CdY3C (Pm-3m)

This crystal was derived from MgY3C (Pm-3m; itself a constructed crystal) by replacing Mg by Cd.

Method
We optimised the atoms and lattice with plane-wave r2SCAN in our DFT code, keeping the symmetry. For comparison we relaxed it with PBEsol (our DFT code).

Computing times, on virtual CPUs of a shared AMD EPYC server
Method | k-points | One run
r2SCAN (our DFT code) | 7×7×7 | 22 s on 1 CPU
PBEsol (our DFT code) | 7×7×7 | 8.7 s on 1 CPU
r2SCAN+SOC (VASP) | 7×7×7 | not given
r2SCAN-L (VASP) | 7×7×7 | not given
HSE06 (our DFT code) | 6×6×6 | 44 s on 2 CPUs
HISS (our DFT code) | 6×6×6 | 47 s on 2 CPUs
One run is the wall time to compute the 5-atom cell from scratch, at fixed geometry with those k-points, plus any analysis of its bands, orbitals and charges, which differs between methods.

A machine-learned potential finds that this structure, once disturbed, distorts and gains at least 8 meV per atom. The formation energy's elemental references include diamond-cubic C. The plasma energy is the unscreened one, from the bands' slopes on the Fermi surface, which was sampled on a fine grid of its own, and not on the k-mesh. It is not the plasmon's energy, which is shifted by transitions between bands. Among metals that have been measured, Drude fits to optical data mostly come within 10% of such values for simple and noble metals. They are up to about 40% lower for transition metals and their compounds, and lower still for strongly correlated ones. The product ρλ of resistivity and mean free path follows from the Fermi surface alone, which was sampled on a fine grid of its own, and not on the k-mesh. It assumes one mean free path λ for all electrons, and gives neither ρ nor λ by itself. The smaller it is, the less resistivity a thin film's or wire's surfaces add. As a guide to real films it is rough: among metals that have been measured, fits to resistivity against thickness match it for some, and are larger for most, at times tenfold.

Properties
Method | Formation energy (eV/atom) | Volume per atom (Å³) | Drude plasma energy (mean over directions), in eV | Resistivity times mean free path, ρλ (mean over directions), in 10⁻¹⁶ Ω m²
r2SCAN | −0.469 | 24.00 | 2.20 | 16.4
PBEsol | −0.363 | 23.10 | 2.34 | 13.5

It has no band gap in r2SCAN, and the states at the Fermi level are mainly Y d. It has none in HSE06 or HISS either.

Stability
At 0 K, PBEsol finds no imaginary vibration at the zone centre, though the machine-learned potential MACE-MPA-0 finds it unstable, with imaginary vibration in a supercell of 40 atoms (down to 47i cm⁻¹).

Structure
data_CdY3C
_symmetry_space_group_name_H-M 'Pm-3m'
_symmetry_Int_Tables_number 221
_cell_length_a 4.932
_cell_length_b 4.932
_cell_length_c 4.932
_cell_angle_alpha 90
_cell_angle_beta 90
_cell_angle_gamma 90
loop_
_atom_site_label
_atom_site_fract_x
_atom_site_fract_y
_atom_site_fract_z
C1 0.5 0.5 0.5
Cd1 0 0 0
Y1 0 0.5 0.5